Relaxed structures: I41md TaP(001) on R-3 Mo3Te4(10-11)

9 cells of TaP(001) on 2 of Mo3Te4(10-11), with [100] along [10-1-2]; the film is strained by +3.3% and −1.1% in the plane and −0.7% along its normal. The learned potential PET-MAD placed the film on the substrate, for up to three pairs of terminations. DFT then relaxed up to 6 Å on each side of the interface, with the rest of the substrate held and the rest of the film rigid, and the same atoms of each slab alone.

The interface (24 Mo, 45 P, 45 Ta and 32 Te atoms), relaxed in r2SCAN+rVV10:
146
Lattice="6.804 7.1072 0 -7.424 7.1072 0 0 0 40.32" pbc="T T F"
Te 1.166 3.732 6.992
Te 0.857 10.839 6.992
Te -2.287 5.024 7.668
Te -2.597 12.132 7.668
Te -5.303 7.386 7.964
Te 1.811 7.386 7.964
Mo -3.949 9.795 7.998
Mo 3.165 9.795 7.998
Te -1.713 8.436 8.832
Te 5.401 8.436 8.832
Mo -4.618 4.835 9.147
Mo 2.496 4.835 9.147
Mo 1.144 2.504 9.438
Mo 0.835 9.611 9.438
Mo -2.385 3.69 10.06
Mo -2.696 10.797 10.06
Mo -4.072 8.406 10.308
Mo 3.042 8.406 10.308
Te 0.175 4.846 10.606
Te -0.135 11.954 10.606
Te -3.387 5.874 11.451
Te 3.727 5.874 11.451
Mo 2.414 3.473 11.558
Mo 2.104 10.58 11.558
Te 1.057 1.104 11.781
Te 0.747 8.211 11.781
Te -2.3 2.337 12.438
Te -2.61 9.444 12.438
Te 1.37 4.123 14.113
Te 1.06 11.23 14.113
Te -1.994 5.379 14.686
Te -2.287 12.419 14.766
Te 2.149 7.607 15.017
Mo -3.64 10.035 15.029
Mo 3.471 10.061 14.969
Te -4.967 7.639 15.115
Te -1.007 1.621 15.716
Te -1.349 8.681 15.82
Mo -4.256 5.093 16.234
Mo 2.875 5.125 16.29
Mo 1.243 9.787 16.439
Mo 1.53 2.742 16.52
Mo -1.934 3.959 16.96
Mo -2.283 10.981 17.061
Mo 3.497 8.589 17.208
Mo -3.644 8.649 17.321
Te 0.315 12.072 17.765
Te 0.568 5.072 17.913
Te -2.876 6.069 18.635
Mo 2.579 10.737 18.647
Mo 2.849 3.754 18.666
Te 4.257 6.153 18.663
Te 1.213 8.333 18.88
Te -5.862 8.363 18.896
Te -1.66 2.447 19.017
Te -2.058 9.681 19.395
Ta 0.566 4.908 21.091
Ta 2.722 7.282 21.146
Ta -4.234 4.914 21.182
Ta -2.046 7.361 21.17
Ta -4.471 9.689 21.194
Ta 0.222 9.669 21.193
Ta -2.252 11.998 21.16
Ta -6.785 7.327 21.346
Ta -1.862 2.57 21.546
P -1.836 4.993 22.031
P -4.372 7.301 22.044
P 0.33 7.26 22.023
P 0.153 12.046 22.021
P 0.585 2.622 22.109
P 2.828 4.933 22.085
P 5.072 7.259 22.089
P 2.563 9.657 22.116
P -2.12 9.664 22.252
Ta -3.137 6.124 23.936
Ta 1.593 6.123 23.939
Ta -0.671 3.768 23.98
Ta -5.62 8.474 23.952
Ta -0.854 8.456 23.985
Ta 3.845 8.461 23.998
Ta 1.363 10.844 23.964
Ta -3.374 10.874 23.999
Ta -1.092 13.2 23.964
P -0.571 1.368 24.902
P -3.053 3.749 24.895
P 1.691 3.75 24.904
P -5.517 6.103 24.895
P -0.776 6.112 24.906
P 3.961 6.115 24.915
P -3.256 8.475 24.907
P 1.487 8.477 24.913
P -0.98 10.848 24.914
Ta 0.562 2.557 26.806
Ta -1.912 4.926 26.806
Ta 2.83 4.926 26.806
Ta -4.387 7.295 26.806
Ta 0.356 7.295 26.806
Ta 5.098 7.295 26.806
Ta -2.119 9.664 26.806
Ta 2.624 9.664 26.806
Ta 0.149 12.033 26.806
P -1.807 2.556 27.728
P -4.282 4.926 27.728
P 0.461 4.926 27.728
P -6.757 7.295 27.728
P -2.014 7.295 27.728
P 2.729 7.295 27.728
P -4.489 9.664 27.728
P 0.254 9.664 27.728
P -2.221 12.033 27.728
Ta -0.571 1.371 29.583
Ta -3.046 3.74 29.583
Ta 1.697 3.74 29.583
Ta -5.52 6.109 29.583
Ta -0.778 6.109 29.583
Ta 3.965 6.109 29.583
Ta -3.252 8.478 29.583
Ta 1.49 8.478 29.583
Ta -0.984 10.847 29.583
P -0.673 3.74 30.546
P -3.148 6.109 30.546
P 1.595 6.109 30.546
P -5.622 8.478 30.546
P -0.88 8.478 30.546
P 3.863 8.478 30.546
P -3.354 10.847 30.546
P 1.388 10.847 30.546
P -1.086 13.216 30.546
Ta -1.805 2.556 32.5
Ta -4.28 4.925 32.5
Ta 0.463 4.925 32.5
Ta -6.755 7.294 32.5
Ta -2.012 7.294 32.5
Ta 2.731 7.294 32.5
Ta -4.487 9.663 32.5
Ta 0.256 9.663 32.5
Ta -2.219 12.032 32.5
P 0.564 2.556 33.381
P -1.911 4.925 33.381
P 2.831 4.925 33.381
P -4.386 7.295 33.381
P 0.357 7.295 33.381
P 5.099 7.295 33.381
P -2.118 9.664 33.381
P 2.625 9.664 33.381
P 0.15 12.033 33.381

The strained slab of I41md TaP(001) alone (45 P and 45 Ta atoms), relaxed in r2SCAN+rVV10:
90
Lattice="6.804 7.1072 0 -7.424 7.1072 0 0 0 25.6" pbc="T T F"
Ta -1.765 2.518 6.717
Ta -4.24 4.887 6.717
Ta 0.503 4.886 6.719
Ta -6.714 7.255 6.717
Ta -1.972 7.256 6.719
Ta 2.772 7.257 6.718
Ta -4.446 9.625 6.719
Ta 0.297 9.626 6.718
Ta -2.177 11.995 6.718
P 0.606 2.517 7.463
P -1.869 4.886 7.463
P 2.875 4.887 7.462
P -4.343 7.255 7.464
P 0.4 7.256 7.462
P 5.143 7.256 7.465
P -2.075 9.626 7.463
P 2.668 9.626 7.465
P 0.193 11.995 7.465
Ta -0.631 3.702 9.363
Ta -3.106 6.071 9.363
Ta 1.637 6.071 9.363
Ta -5.581 8.44 9.363
Ta -0.838 8.44 9.363
Ta 3.905 8.441 9.364
Ta -3.312 10.809 9.363
Ta 1.43 10.809 9.364
Ta -1.044 13.179 9.364
P -0.528 1.333 10.302
P -3.002 3.702 10.302
P 1.74 3.702 10.302
P -5.477 6.071 10.302
P -0.734 6.071 10.302
P 4.008 6.071 10.302
P -3.209 8.441 10.302
P 1.534 8.44 10.302
P -0.941 10.809 10.302
Ta 0.606 2.518 12.2
Ta -1.869 4.887 12.2
Ta 2.874 4.887 12.2
Ta -4.343 7.256 12.2
Ta 0.399 7.256 12.2
Ta 5.142 7.256 12.2
Ta -2.075 9.625 12.2
Ta 2.667 9.625 12.2
Ta 0.193 11.994 12.2
P -1.764 2.518 13.122
P -4.238 4.887 13.122
P 0.504 4.887 13.122
P -6.713 7.256 13.122
P -1.97 7.256 13.122
P 2.772 7.256 13.122
P -4.445 9.625 13.122
P 0.298 9.625 13.122
P -2.177 11.994 13.122
Ta -0.527 1.332 14.977
Ta -3.002 3.701 14.977
Ta 1.741 3.701 14.977
Ta -5.476 6.071 14.977
Ta -0.734 6.071 14.977
Ta 4.009 6.071 14.977
Ta -3.208 8.44 14.977
Ta 1.534 8.44 14.977
Ta -0.94 10.809 14.977
P -0.629 3.701 15.941
P -3.104 6.071 15.941
P 1.639 6.071 15.941
P -5.579 8.44 15.941
P -0.836 8.44 15.941
P 3.907 8.44 15.941
P -3.311 10.809 15.941
P 1.432 10.809 15.941
P -1.043 13.178 15.941
Ta -1.761 2.517 17.894
Ta -4.236 4.886 17.894
Ta 0.507 4.886 17.894
Ta -6.711 7.255 17.894
Ta -1.968 7.255 17.894
Ta 2.775 7.255 17.894
Ta -4.443 9.624 17.894
Ta 0.3 9.624 17.894
Ta -2.175 11.994 17.894
P 0.607 2.518 18.775
P -1.867 4.887 18.775
P 2.875 4.887 18.775
P -4.342 7.256 18.775
P 0.401 7.256 18.775
P 5.143 7.256 18.775
P -2.074 9.625 18.775
P 2.669 9.625 18.775
P 0.194 11.994 18.775
